Relaxed structures from a DFT study of the reaction N-H* + AlMe3 → N-AlMe2* + CH4 (first ligand exchange) on α-cristobalite SiO2(101) with 4.9 NH2 per nm²

They can include metastable forms, forms that only their symmetry keeps from distorting, and reference structures, such as a clean host or a free molecule. Many lattices were held, and may come from another functional. Learned potentials proposed many of the starting structures, and made any amorphous part.

A slab (1 Al, 3 C, 33 H, 8 N, 56 O and 32 Si atoms), relaxed in r2SCAN+rVV10 with the first 40 atoms held:
133
Lattice="12.8567 0 0 -2.0524 12.6918 0 0 0 25" pbc="T T F"
H 7.08 2.814 6
H 3.353 5.987 6
H -0.375 9.16 6
H 8.755 12.333 6
H 1.73 0.184 6.474
H 10.859 3.357 6.474
H 7.132 6.53 6.474
H 3.405 9.703 6.474
O 5.86 1.102 7.332
O 2.133 4.275 7.332
O 11.262 7.448 7.332
O 7.535 10.621 7.332
Si 6.589 2.542 7.355
Si 2.862 5.715 7.355
Si -0.866 8.888 7.355
Si 8.264 12.061 7.355
Si 2.254 0.294 7.843
O 9.266 0.518 7.774
Si 11.383 3.467 7.843
O 5.539 3.691 7.774
Si 7.656 6.64 7.843
O 1.812 6.864 7.774
Si 3.929 9.813 7.843
O 10.942 10.037 7.774
O 0 2.816 7.898
O 9.129 5.989 7.898
O 5.402 9.162 7.898
O 1.675 12.335 7.898
Si 5.232 0.017 8.345
O 2.383 1.84 8.29
Si 1.505 3.19 8.345
O 11.512 5.013 8.29
Si 10.634 6.363 8.345
O 7.785 8.186 8.29
Si 6.907 9.536 8.345
O 4.058 11.358 8.29
O 7.806 2.577 8.414
O 4.078 5.75 8.414
O 0.351 8.923 8.414
O 9.48 12.096 8.414
Si 9.106 1.722 8.846
O 10.41 2.675 8.868
Si 5.376 4.89 8.851
O 6.678 5.849 8.868
Si 1.649 8.065 8.852
O 2.954 9.021 8.868
Si 10.78 11.238 8.854
O -0.772 12.193 8.868
O 5.262 0.669 9.815
O 1.547 3.825 9.824
O 10.68 7.005 9.82
O 6.884 10.179 9.837
O 8.914 1.15 10.345
O 5.185 4.287 10.339
O 1.452 7.492 10.35
O 10.588 10.664 10.352
Si 4.664 0.426 11.285
O 0.204 2.161 11.342
Si 0.96 3.589 11.305
O 9.294 5.349 11.306
Si 10.085 6.759 11.295
Si 6.365 9.907 11.339
O 1.899 11.67 11.332
O 5.584 8.494 11.369
O 3.611 1.588 11.649
O -0.072 4.78 11.648
O 9.058 7.953 11.645
Si 9.52 1.351 11.833
Si 5.772 4.44 11.839
O 5.326 11.061 11.835
Si 2.034 7.644 11.853
Si -1.681 10.829 11.854
O 10.974 0.674 11.954
O 7.251 3.804 11.956
O 3.507 6.993 11.956
O -0.199 10.195 11.955
O 5.901 0.506 12.329
O 9.646 2.9 12.266
O 5.882 5.995 12.264
O 2.163 9.197 12.297
O -1.575 12.38 12.295
Si 12.491 1.069 12.397
O 2.171 3.631 12.377
Si 8.76 4.255 12.373
O 11.285 6.777 12.374
Si 5.029 7.362 12.387
O 7.596 9.955 12.375
Si 1.319 10.579 12.383
O 8.494 0.601 12.842
Si 3.452 2.731 12.8
Si -0.27 5.908 12.803
Si 8.893 9.075 12.808
Si 5.146 12.354 12.779
O 4.787 3.652 12.857
O 1.041 6.865 12.867
O 10.204 10.024 12.869
N 8.959 4.91 13.93
N 1.549 11.224 13.947
N -0.163 1.704 13.965
N 5.268 7.92 13.977
H -0.346 2.697 14.1
H 8.804 5.905 14.075
H 1.351 12.213 14.087
H 5.013 8.859 14.245
N 3.22 1.985 14.315
N -0.519 5.178 14.319
N 8.649 8.329 14.32
H 4.1 11.138 14.442
H 8.256 11.611 14.416
N 4.809 11.878 14.447
H 2.243 1.818 14.548
H 7.669 8.183 14.547
H 11.365 5.066 14.587
H 12.283 1.173 14.725
H 8.646 4.382 14.733
H 1.198 10.694 14.734
H 5.094 7.293 14.75
H 4.286 12.664 14.844
H 3.71 2.367 15.112
H 0.05 5.46 15.102
H 9.127 8.729 15.116
H 10.117 0.485 15.197
C 7.972 12.095 15.357
Al 6.155 11.671 16.014
H 8.722 11.812 16.108
H 6.415 9.049 16.223
H 7.44 1.39 16.661
H 4.77 9.525 16.654
C 5.823 9.838 16.699
C 7.428 0.406 17.153
H 6.387 0.212 17.447
H 6.087 9.818 17.764
H 7.985 0.535 18.089

A slab (1 Al, 3 C, 33 H, 8 N, 56 O and 32 Si atoms), relaxed in r2SCAN+rVV10 with the first 40 atoms held:
133
Lattice="12.8567 0 0 -2.0524 12.6918 0 0 0 25" pbc="T T F"
H 7.08 2.814 6
H 3.353 5.987 6
H -0.375 9.16 6
H 8.755 12.333 6
H 1.73 0.184 6.474
H 10.859 3.357 6.474
H 7.132 6.53 6.474
H 3.405 9.703 6.474
O 5.86 1.102 7.332
O 2.133 4.275 7.332
O 11.262 7.448 7.332
O 7.535 10.621 7.332
Si 6.589 2.542 7.355
Si 2.862 5.715 7.355
Si -0.866 8.888 7.355
Si 8.264 12.061 7.355
Si 2.254 0.294 7.843
O 9.266 0.518 7.774
Si 11.383 3.467 7.843
O 5.539 3.691 7.774
Si 7.656 6.64 7.843
O 1.812 6.864 7.774
Si 3.929 9.813 7.843
O 10.942 10.037 7.774
O 0 2.816 7.898
O 9.129 5.989 7.898
O 5.402 9.162 7.898
O 1.675 12.335 7.898
Si 5.232 0.017 8.345
O 2.383 1.84 8.29
Si 1.505 3.19 8.345
O 11.512 5.013 8.29
Si 10.634 6.363 8.345
O 7.785 8.186 8.29
Si 6.907 9.536 8.345
O 4.058 11.358 8.29
O 7.806 2.577 8.414
O 4.078 5.75 8.414
O 0.351 8.923 8.414
O 9.48 12.096 8.414
Si 9.105 1.722 8.847
O 10.41 2.676 8.867
Si 5.376 4.892 8.851
O 6.681 5.847 8.869
Si 1.648 8.066 8.851
O 2.955 9.017 8.868
Si 10.779 11.238 8.853
O -0.773 12.192 8.867
O 5.27 0.637 9.835
O 1.537 3.828 9.824
O 10.657 7.006 9.824
O 6.949 10.161 9.829
O 8.901 1.155 10.341
O 5.174 4.32 10.35
O 1.43 7.498 10.348
O 10.582 10.669 10.355
Si 4.661 0.413 11.309
O 0.16 2.172 11.328
Si 0.933 3.594 11.297
O 9.271 5.356 11.324
Si 10.054 6.772 11.297
O 5.532 8.531 11.332
Si 6.318 9.947 11.293
O 1.822 11.689 11.341
O 3.641 1.623 11.636
O -0.096 4.792 11.635
O 5.309 11.164 11.607
O 9.025 7.968 11.653
Si 9.468 1.333 11.844
Si 5.737 4.488 11.857
Si 1.998 7.661 11.853
Si -1.72 10.844 11.866
O 10.937 0.679 11.971
O 7.209 3.843 11.989
O 3.471 7.008 11.959
O -0.251 10.192 12.011
O 9.584 2.886 12.287
O 5.854 6.047 12.286
O 2.119 9.212 12.3
O -1.612 12.396 12.305
O 5.841 0.432 12.417
Si 12.455 1.087 12.392
O 2.132 3.62 12.379
Si 8.73 4.259 12.386
O 11.253 6.79 12.38
Si 4.988 7.413 12.368
O 7.504 9.964 12.398
Si 1.276 10.596 12.404
O 8.458 0.558 12.838
Si 3.435 2.746 12.795
Si -0.299 5.916 12.793
Si 8.823 9.102 12.8
Si 5.114 12.267 12.796
O 4.738 3.713 12.871
O 1.009 6.875 12.869
O 10.125 10.062 12.869
N 8.945 4.916 13.948
N 5.187 8.048 13.948
N -0.198 1.741 13.953
N 1.514 11.24 13.965
H -0.377 2.737 14.076
H 8.768 5.91 14.071
H 4.814 8.982 14.088
H 1.368 12.239 14.096
N 3.181 2.002 14.306
N -0.554 5.175 14.305
N 8.559 8.389 14.325
N 4.99 11.53 14.317
H 8.502 11.87 14.293
H 7.32 2.263 14.514
H 4.038 11.234 14.528
H 2.203 1.886 14.561
H 11.328 5.065 14.568
H 7.594 8.196 14.575
H 12.257 1.222 14.724
H 8.567 4.4 14.732
H 4.902 7.459 14.72
H 1.137 10.732 14.755
H 3.736 2.298 15.094
H 0.015 5.451 15.091
H 9.124 8.642 15.12
C 8.057 12.024 15.281
H 9.963 0.414 15.392
C 6.718 2.371 15.416
H 6.173 3.315 15.378
Al 6.342 11.109 15.425
H 6.016 1.538 15.45
H 8.777 11.694 16.037
H 7.357 2.343 16.3
H 6.586 8.994 16.863
H 4.898 9.505 16.851
C 5.929 9.871 16.879
H 6.078 10.343 17.858

A slab (1 Al, 3 C, 33 H, 8 N, 56 O and 32 Si atoms), relaxed in r2SCAN+rVV10 with the first 40 atoms held:
133
Lattice="12.8567 0 0 -2.0524 12.6918 0 0 0 25" pbc="T T F"
H 7.08 2.814 6
H 3.353 5.987 6
H -0.375 9.16 6
H 8.755 12.333 6
H 1.73 0.184 6.474
H 10.859 3.357 6.474
H 7.132 6.53 6.474
H 3.405 9.703 6.474
O 5.86 1.102 7.332
O 2.133 4.275 7.332
O 11.262 7.448 7.332
O 7.535 10.621 7.332
Si 6.589 2.542 7.355
Si 2.862 5.715 7.355
Si -0.866 8.888 7.355
Si 8.264 12.061 7.355
Si 2.254 0.295 7.843
O 9.267 0.518 7.774
Si 11.383 3.467 7.843
O 5.539 3.691 7.774
Si 7.656 6.64 7.843
O 1.812 6.864 7.774
Si 3.929 9.813 7.843
O 10.941 10.037 7.774
O 0 2.816 7.898
O 9.129 5.989 7.898
O 5.402 9.162 7.898
O 1.675 12.335 7.898
Si 5.232 0.017 8.345
O 2.383 1.84 8.29
Si 1.505 3.19 8.345
O 11.512 5.013 8.29
Si 10.634 6.363 8.345
O 7.785 8.186 8.29
Si 6.907 9.536 8.345
O 4.058 11.358 8.29
O 7.806 2.577 8.414
O 4.078 5.75 8.414
O 0.351 8.923 8.414
O 9.481 12.096 8.414
Si 5.378 4.895 8.847
Si 1.65 8.066 8.849
Si 10.777 11.237 8.849
Si 9.106 1.719 8.855
O 10.41 2.676 8.867
O 6.683 5.848 8.866
O 2.954 9.021 8.868
O -0.773 12.189 8.868
O 5.232 0.629 9.843
O 1.559 3.823 9.828
O 10.663 7.007 9.82
O 6.946 10.166 9.828
O 5.181 4.322 10.342
O 1.443 7.486 10.341
O 10.543 10.656 10.337
O 8.927 1.155 10.361
Si 4.658 0.379 11.33
O 0.237 2.083 11.271
Si 0.941 3.537 11.285
O 9.273 5.355 11.316
Si 10.044 6.776 11.285
O 5.541 8.536 11.333
Si 6.34 9.942 11.303
O 1.84 11.646 11.376
O -0.142 4.695 11.618
O 9.028 7.973 11.637
O 5.333 11.159 11.636
O 3.635 1.566 11.732
Si 5.735 4.513 11.85
Si 2.014 7.62 11.849
Si -1.718 10.809 11.833
Si 9.469 1.339 11.878
O -0.252 10.142 11.901
O 7.203 3.858 12.001
O 3.493 6.992 11.96
O 10.947 0.71 12.05
O 9.57 2.894 12.309
O 5.87 6.066 12.278
O 2.104 9.162 12.331
O -1.58 12.362 12.262
O 5.862 0.428 12.407
Si 12.491 1.056 12.376
O 2.107 3.609 12.407
Si 8.723 4.272 12.392
O 11.267 6.799 12.352
Si 5.001 7.431 12.388
O 7.53 9.958 12.398
Si 1.245 10.534 12.397
Si -0.315 5.878 12.708
Si 3.428 2.755 12.816
O 4.709 3.747 12.835
O 1.023 6.766 12.809
Si 8.838 9.091 12.808
Si 5.127 12.263 12.811
O 8.475 0.545 12.88
O 10.152 10.039 12.861
N -0.207 1.795 13.915
N 8.979 4.952 13.939
N 5.188 8.076 13.952
N 1.361 11.142 13.991
H 8.743 5.935 14.072
H 4.995 9.067 14.083
H 0.869 12.014 14.16
H 0.75 1.808 14.269
H -0.396 4.158 14.258
N -0.691 5.143 14.255
H 11.135 5.101 14.316
N 8.602 8.342 14.315
N 4.874 11.516 14.317
N 3.119 2.072 14.354
H 12.037 1.445 14.642
H 7.64 8.255 14.623
H 3.911 11.423 14.62
H 3.846 1.458 14.704
H 4.83 7.547 14.736
H 1.109 10.477 14.717
H 8.696 4.423 14.754
H -0.491 8.31 14.868
H 2.9 2.751 15.079
H 9.229 8.541 15.081
H 5.495 11.701 15.09
H 2.29 5.005 15.198
H 1.23 8.15 15.219
C 0.227 7.924 15.605
Al 0.02 5.976 15.969
C 1.708 4.935 16.129
H 1.487 3.872 16.31
H 0.085 8.512 16.522
H 2.368 5.258 16.942
H 10.467 5.985 16.936
C 11.415 5.507 17.219
H 11.222 4.426 17.261
H 11.618 5.821 18.249

A slab (1 Al, 3 C, 33 H, 8 N, 56 O and 32 Si atoms), relaxed in r2SCAN+rVV10 with the first 40 atoms held:
133
Lattice="12.8567 0 0 -2.0524 12.6918 0 0 0 25" pbc="T T F"
H 7.08 2.814 6
H 3.353 5.987 6
H -0.375 9.16 6
H 8.755 12.333 6
H 1.73 0.184 6.474
H 10.859 3.357 6.474
H 7.132 6.53 6.474
H 3.405 9.703 6.474
O 5.86 1.102 7.332
O 2.133 4.275 7.332
O 11.262 7.448 7.332
O 7.535 10.621 7.332
Si 6.589 2.542 7.355
Si 2.862 5.715 7.355
Si -0.866 8.888 7.355
Si 8.264 12.061 7.355
Si 2.254 0.295 7.843
O 9.267 0.518 7.774
Si 11.383 3.467 7.843
O 5.539 3.691 7.774
Si 7.656 6.64 7.843
O 1.812 6.864 7.774
Si 3.929 9.813 7.843
O 10.941 10.037 7.774
O 0 2.816 7.898
O 9.129 5.989 7.898
O 5.402 9.162 7.898
O 1.675 12.335 7.898
Si 5.232 0.017 8.345
O 2.383 1.84 8.29
Si 1.505 3.19 8.345
O 11.512 5.013 8.29
Si 10.634 6.363 8.345
O 7.785 8.186 8.29
Si 6.907 9.536 8.345
O 4.058 11.358 8.29
O 7.806 2.577 8.414
O 4.078 5.75 8.414
O 0.351 8.923 8.414
O 9.481 12.096 8.414
Si 5.378 4.895 8.848
Si 1.65 8.067 8.849
Si 10.777 11.238 8.847
Si 9.106 1.719 8.854
O 10.41 2.675 8.867
O 6.683 5.848 8.866
O 2.954 9.021 8.867
O -0.772 12.189 8.867
O 5.232 0.636 9.841
O 1.566 3.822 9.827
O 10.667 6.997 9.825
O 6.942 10.157 9.833
O 5.181 4.32 10.342
O 1.441 7.494 10.344
O 10.541 10.659 10.334
O 8.924 1.154 10.359
Si 4.652 0.384 11.325
O 0.218 2.098 11.265
Si 0.935 3.546 11.279
O 9.244 5.361 11.311
Si 10.03 6.775 11.285
O 5.517 8.539 11.342
Si 6.329 9.938 11.307
O 1.826 11.656 11.357
O -0.13 4.721 11.598
O 9.03 7.987 11.625
O 5.331 11.165 11.632
O 3.627 1.569 11.733
Si -1.728 10.818 11.832
Si 9.461 1.344 11.875
Si 5.725 4.519 11.853
Si 1.999 7.636 11.857
O -0.262 10.149 11.908
O 7.189 3.859 12.018
O 3.469 6.993 11.978
O 10.938 0.715 12.054
O 9.563 2.901 12.301
O 5.854 6.072 12.276
O 2.101 9.181 12.33
O -1.583 12.374 12.253
O 5.85 0.424 12.408
Si 12.483 1.065 12.371
O 2.093 3.608 12.41
Si 8.712 4.277 12.394
O 11.233 6.774 12.374
Si 4.98 7.433 12.4
O 7.513 9.948 12.409
Si 1.237 10.549 12.386
Si -0.325 5.88 12.71
Si 3.418 2.76 12.812
O 4.696 3.752 12.835
O 0.976 6.822 12.818
Si 8.832 9.092 12.808
Si 5.121 12.266 12.809
O 8.464 0.555 12.877
O 10.137 10.055 12.856
N -0.208 1.803 13.911
N 8.978 4.952 13.942
N 5.168 8.071 13.966
N 1.358 11.177 13.974
H 8.75 5.939 14.071
H 4.986 9.064 14.096
H 0.852 12.043 14.136
H -0.373 4.098 14.195
N -0.643 5.091 14.245
H 0.746 1.791 14.273
N 8.615 8.34 14.313
N 4.873 11.524 14.317
N 3.109 2.075 14.354
H 11.188 5.066 14.355
H 12.02 1.478 14.636
H 3.914 11.442 14.632
H 3.839 1.462 14.702
H 8.668 4.426 14.75
H 4.774 7.544 14.736
H 7.666 8.272 14.663
H 1.134 10.528 14.72
H 2.419 5.257 14.811
H -0.751 8.171 15.026
H 9.297 8.471 15.046
H 2.901 2.753 15.081
H 5.511 11.684 15.081
H 2.447 6.917 15.365
C 2.105 5.91 15.638
Al 0.137 5.881 15.946
C -0.79 7.64 15.988
H 11.005 7.511 16.241
H 2.671 5.604 16.527
H -0.376 8.32 16.742
H -0.043 3.552 17.103
H 11.279 4.407 17.243
C -0.488 4.543 17.268
H -0.238 4.818 18.3

A slab (1 Al, 3 C, 33 H, 8 N, 56 O and 32 Si atoms), relaxed in r2SCAN+rVV10 with the first 40 atoms held:
133
Lattice="12.8567 0 0 -2.0524 12.6918 0 0 0 25" pbc="T T F"
H 7.08 2.814 6
H 3.353 5.987 6
H -0.375 9.16 6
H 8.755 12.333 6
H 1.73 0.184 6.474
H 10.859 3.357 6.474
H 7.132 6.53 6.474
H 3.405 9.703 6.474
O 5.86 1.102 7.332
O 2.133 4.275 7.332
O 11.262 7.448 7.332
O 7.535 10.621 7.332
Si 6.589 2.542 7.355
Si 2.862 5.715 7.355
Si -0.866 8.888 7.355
Si 8.264 12.061 7.355
Si 2.254 0.295 7.843
O 9.267 0.518 7.774
Si 11.383 3.467 7.843
O 5.539 3.691 7.774
Si 7.656 6.64 7.843
O 1.812 6.864 7.774
Si 3.929 9.813 7.843
O 10.941 10.037 7.774
O 0 2.816 7.898
O 9.129 5.989 7.898
O 5.402 9.162 7.898
O 1.675 12.335 7.898
Si 5.232 0.017 8.345
O 2.383 1.84 8.29
Si 1.505 3.19 8.345
O 11.512 5.013 8.29
Si 10.634 6.363 8.345
O 7.785 8.186 8.29
Si 6.907 9.536 8.345
O 4.058 11.358 8.29
O 7.806 2.577 8.414
O 4.078 5.75 8.414
O 0.351 8.923 8.414
O 9.481 12.096 8.414
Si 5.374 4.893 8.848
Si 10.78 11.241 8.849
Si 9.104 1.719 8.85
O 10.408 2.675 8.867
O 6.682 5.844 8.869
Si 1.652 8.065 8.853
O 2.956 9.02 8.867
O -0.772 12.193 8.867
O 5.279 0.646 9.829
O 1.535 3.824 9.826
O 10.65 6.986 9.837
O 6.946 10.174 9.822
O 8.899 1.146 10.346
O 5.137 4.328 10.343
O 10.579 10.667 10.346
O 1.473 7.492 10.354
Si 4.68 0.407 11.306
O 0.178 2.155 11.332
Si 0.947 3.577 11.305
O 9.287 5.305 11.333
Si 10.068 6.72 11.315
O 5.6 8.498 11.327
Si 6.333 9.94 11.288
O 1.855 11.679 11.327
O 3.655 1.607 11.644
O 5.3 11.123 11.632
O -0.078 4.773 11.664
O 9.024 7.899 11.705
Si 9.486 1.288 11.848
Si 5.733 4.466 11.837
Si -1.684 10.838 11.842
O 10.959 0.647 11.94
O 7.206 3.807 11.888
Si 2.036 7.663 11.863
O 3.515 7.025 12.006
O -0.218 10.183 11.953
O 9.599 2.844 12.299
O 5.881 6.015 12.3
O 2.144 9.214 12.305
O -1.586 12.382 12.301
O 5.872 0.426 12.4
Si 12.466 1.067 12.394
O 2.152 3.606 12.381
Si 8.709 4.19 12.357
O 11.262 6.757 12.401
Si 5.045 7.406 12.391
O 7.552 9.994 12.359
Si 1.295 10.593 12.392
Si 8.85 9.126 12.746
Si 3.449 2.728 12.804
Si -0.269 5.909 12.812
O 10.181 10.018 12.834
Si 5.125 12.244 12.805
O 8.492 0.5 12.852
O 4.762 3.685 12.869
O 1.036 6.869 12.86
N 5.338 8.061 13.944
N -0.219 1.725 13.953
N 8.806 4.804 13.959
N 1.485 11.249 13.951
H -0.39 2.721 14.072
H 5.133 9.051 14.084
H 1.294 12.241 14.08
H 8.09 5.481 14.199
N 3.189 1.993 14.315
N -0.513 5.204 14.342
H 7.508 8.198 14.345
N 8.496 8.499 14.347
N 4.916 11.49 14.313
H 8.218 11.838 14.517
H 2.217 1.888 14.592
H 9.071 7.686 14.568
H 3.962 11.39 14.643
H 12.228 1.202 14.718
H 8.828 4.097 14.685
H 11.388 5.192 14.678
H 1.134 10.725 14.741
H 5.035 7.543 14.759
H 9.907 11.738 15.018
H 3.779 2.226 15.098
H 0.129 5.419 15.09
H 5.565 11.672 15.064
C 8.875 11.568 15.353
H 11.18 8.956 15.978
Al 8.702 9.702 16.006
H 8.67 12.28 16.165
H 6.122 9.591 16.421
C 10.374 8.924 16.726
H 10.266 7.873 17.03
C 7.021 9.267 16.963
H 6.909 8.188 17.142
H 10.751 9.457 17.607
H 6.973 9.742 17.951

A slab (1 Al, 3 C, 33 H, 8 N, 56 O and 32 Si atoms), relaxed in r2SCAN+rVV10 with the first 40 atoms held:
133
Lattice="12.8567 0 0 -2.0524 12.6918 0 0 0 25" pbc="T T F"
H 7.08 2.814 6
H 3.353 5.987 6
H -0.375 9.16 6
H 8.755 12.333 6
H 1.73 0.184 6.474
H 10.859 3.357 6.474
H 7.132 6.53 6.474
H 3.405 9.703 6.474
O 5.86 1.102 7.332
O 2.133 4.275 7.332
O 11.262 7.448 7.332
O 7.535 10.621 7.332
Si 6.589 2.542 7.355
Si 2.862 5.715 7.355
Si -0.866 8.888 7.355
Si 8.264 12.061 7.355
Si 2.254 0.294 7.843
O 9.266 0.518 7.774
Si 11.383 3.467 7.843
O 5.539 3.691 7.774
Si 7.656 6.64 7.843
O 1.812 6.864 7.774
Si 3.929 9.813 7.843
O 10.942 10.037 7.774
O 0 2.816 7.898
O 9.129 5.989 7.898
O 5.402 9.162 7.898
O 1.675 12.335 7.898
Si 5.232 0.017 8.345
O 2.383 1.84 8.29
Si 1.505 3.19 8.345
O 11.512 5.013 8.29
Si 10.634 6.363 8.345
O 7.785 8.186 8.29
Si 6.907 9.536 8.345
O 4.058 11.358 8.29
O 7.806 2.577 8.414
O 4.078 5.75 8.414
O 0.351 8.923 8.414
O 9.48 12.096 8.414
Si 9.104 1.72 8.849
Si 5.374 4.891 8.849
Si 10.78 11.241 8.848
O 10.409 2.674 8.868
O 6.682 5.843 8.868
Si 1.651 8.065 8.855
O 2.955 9.021 8.867
O -0.772 12.194 8.866
O 5.261 0.66 9.82
O 1.546 3.819 9.829
O 10.633 6.977 9.843
O 6.959 10.17 9.828
O 8.899 1.143 10.343
O 5.14 4.311 10.337
O 10.584 10.669 10.343
O 1.472 7.5 10.361
Si 4.642 0.433 11.286
O 0.144 2.191 11.337
Si 0.941 3.597 11.304
Si 10.061 6.725 11.331
O 5.638 8.433 11.272
Si 6.343 9.886 11.286
O 1.819 11.704 11.32
O 9.298 5.3 11.374
O 3.629 1.632 11.638
O -0.066 4.813 11.636
O 5.262 11.044 11.623
O 9.037 7.91 11.738
Si 5.739 4.465 11.831
Si 9.472 1.277 11.851
O 7.205 3.796 11.896
Si 2.016 7.684 11.876
Si -1.718 10.86 11.85
O 10.95 0.649 11.961
O 3.493 7.054 12.048
O -0.25 10.204 12
O 9.56 2.818 12.334
O 5.879 6.019 12.257
O 2.118 9.24 12.305
O -1.582 12.413 12.28
O 5.866 0.457 12.351
Si 12.458 1.086 12.391
O 2.131 3.615 12.4
Si 8.7 4.19 12.397
O 11.266 6.774 12.406
Si 5.038 7.403 12.375
O 7.511 9.957 12.406
Si 1.271 10.617 12.392
Si 5.089 12.23 12.71
O 8.48 0.425 12.811
Si 3.44 2.749 12.81
Si -0.274 5.918 12.811
Si 8.831 9.103 12.817
O 10.114 10.093 12.835
O 4.754 3.698 12.862
O 1.022 6.892 12.881
N 5.194 8.136 13.917
N 1.527 11.29 13.942
N -0.212 1.728 13.957
N 8.808 4.803 13.988
H -0.409 2.717 14.09
H 8.322 5.68 14.149
H 1.282 12.27 14.081
N 3.206 2.002 14.318
N -0.527 5.173 14.318
H 6.15 8.148 14.272
H 5.021 10.525 14.279
H 3.682 11.45 14.316
N 4.712 11.505 14.261
N 8.519 8.426 14.358
H 2.246 1.914 14.632
H 11.367 5.081 14.622
H 4.58 7.784 14.641
H 12.288 1.196 14.74
H 8.543 4.143 14.715
H 9.246 7.813 14.712
H 1.253 10.753 14.755
H 6.864 2.004 14.881
H 3.841 2.191 15.08
H 0.098 5.352 15.089
H 8.303 9.109 15.079
H 8.6 1.868 15.161
H 7.707 11.456 15.233
C 7.618 1.631 15.589
Al 5.399 12.374 15.969
C 7.103 11.362 16.148
H 6.9 10.292 16.308
H 7.506 2.219 16.51
H 2.984 12.349 16.924
H 7.736 11.685 16.982
C 3.94 11.89 17.215
H 3.765 10.806 17.262
H 4.132 12.214 18.245

A slab (1 Al, 2 C, 29 H, 8 N, 56 O and 32 Si atoms), relaxed in r2SCAN+rVV10 with the first 40 atoms held:
128
Lattice="12.8567 0 0 -2.0524 12.6918 0 0 0 25" pbc="T T F"
H 7.08 2.814 6
H 3.353 5.987 6
H -0.375 9.16 6
H 8.755 12.333 6
H 1.73 0.184 6.474
H 10.859 3.357 6.474
H 7.132 6.53 6.474
H 3.405 9.703 6.474
O 5.86 1.102 7.332
O 2.133 4.275 7.332
O 11.262 7.448 7.332
O 7.535 10.621 7.332
Si 6.589 2.542 7.355
Si 2.862 5.715 7.355
Si -0.866 8.888 7.355
Si 8.264 12.061 7.355
Si 2.254 0.295 7.843
O 9.267 0.518 7.774
Si 11.383 3.467 7.843
O 5.539 3.691 7.774
Si 7.656 6.64 7.843
O 1.812 6.864 7.774
Si 3.929 9.813 7.843
O 10.941 10.037 7.774
O 0 2.816 7.898
O 9.129 5.989 7.898
O 5.402 9.162 7.898
O 1.675 12.335 7.898
Si 5.232 0.017 8.345
O 2.383 1.84 8.29
Si 1.505 3.19 8.345
O 11.512 5.013 8.29
Si 10.634 6.363 8.345
O 7.785 8.186 8.29
Si 6.907 9.536 8.345
O 4.058 11.358 8.29
O 7.806 2.577 8.414
O 4.078 5.75 8.414
O 0.351 8.923 8.414
O 9.481 12.096 8.414
Si 9.104 1.721 8.851
O 10.409 2.674 8.868
Si 5.378 4.894 8.852
O 6.684 5.847 8.868
Si 1.648 8.065 8.855
O 2.955 9.018 8.866
Si 10.779 11.238 8.852
O -0.773 12.191 8.868
O 5.25 0.651 9.827
O 1.542 3.821 9.824
O 10.7 7.001 9.821
O 6.923 10.165 9.828
O 1.43 7.498 10.35
O 10.561 10.666 10.347
O 8.885 1.183 10.36
O 5.195 4.333 10.36
Si 4.63 0.44 11.299
O 0.117 2.202 11.329
Si 0.9 3.621 11.287
O 9.243 5.377 11.278
Si 10.046 6.796 11.269
O 5.469 8.565 11.334
Si 6.291 9.96 11.294
O 1.79 11.718 11.345
O 9.025 8.011 11.548
O 3.617 1.658 11.622
O -0.103 4.847 11.579
O 5.308 11.199 11.618
Si 9.442 1.355 11.869
Si 5.689 4.544 11.885
Si 1.942 7.671 11.876
Si -1.752 10.844 11.862
O 10.908 0.709 11.998
O 3.418 7.025 12.027
O -0.279 10.206 12.002
O 7.174 3.923 12.102
O 9.557 2.924 12.303
Si 8.72 4.297 12.347
O 5.797 6.1 12.308
O 2.078 9.231 12.294
O -1.642 12.402 12.282
O 5.827 0.472 12.386
Si 12.439 1.098 12.388
O 2.087 3.639 12.388
O 11.17 6.769 12.422
Si 4.93 7.474 12.407
O 7.482 9.953 12.388
Si 1.243 10.616 12.402
Si 3.395 2.768 12.792
Si -0.361 5.893 12.815
Si 8.799 9.084 12.754
Si 5.088 12.302 12.793
O 8.433 0.592 12.878
O 4.69 3.748 12.876
O 0.92 6.903 12.865
O 10.095 10.055 12.859
N 8.943 5.047 13.946
H 8.725 6.061 13.908
N -0.186 1.737 13.953
N 5.159 8.14 13.961
N 1.473 11.267 13.962
H 12.355 2.699 14.076
H 5.005 9.141 14.074
H 1.291 12.26 14.094
N 8.513 8.231 14.204
N 3.145 2.008 14.296
N -0.706 5.106 14.257
N 4.845 11.536 14.294
H 2.166 1.889 14.544
H 7.542 8.236 14.506
H 8.244 4.659 14.584
H 3.869 11.432 14.559
H 12.318 1.187 14.727
H 0.116 4.781 14.757
H 4.774 7.644 14.754
H 1.126 10.743 14.753
H 9.144 8.313 14.988
H 3.695 2.294 15.091
H 5.413 11.811 15.082
H 10.058 2.361 15.206
Al 10.569 4.925 15.207
C 10.296 3.118 15.963
H 10.648 7.354 16.13
H 11.175 2.753 16.51
C 10.214 6.405 16.467
H 9.472 3.112 16.689
H 9.152 6.58 16.683
H 10.686 6.186 17.434
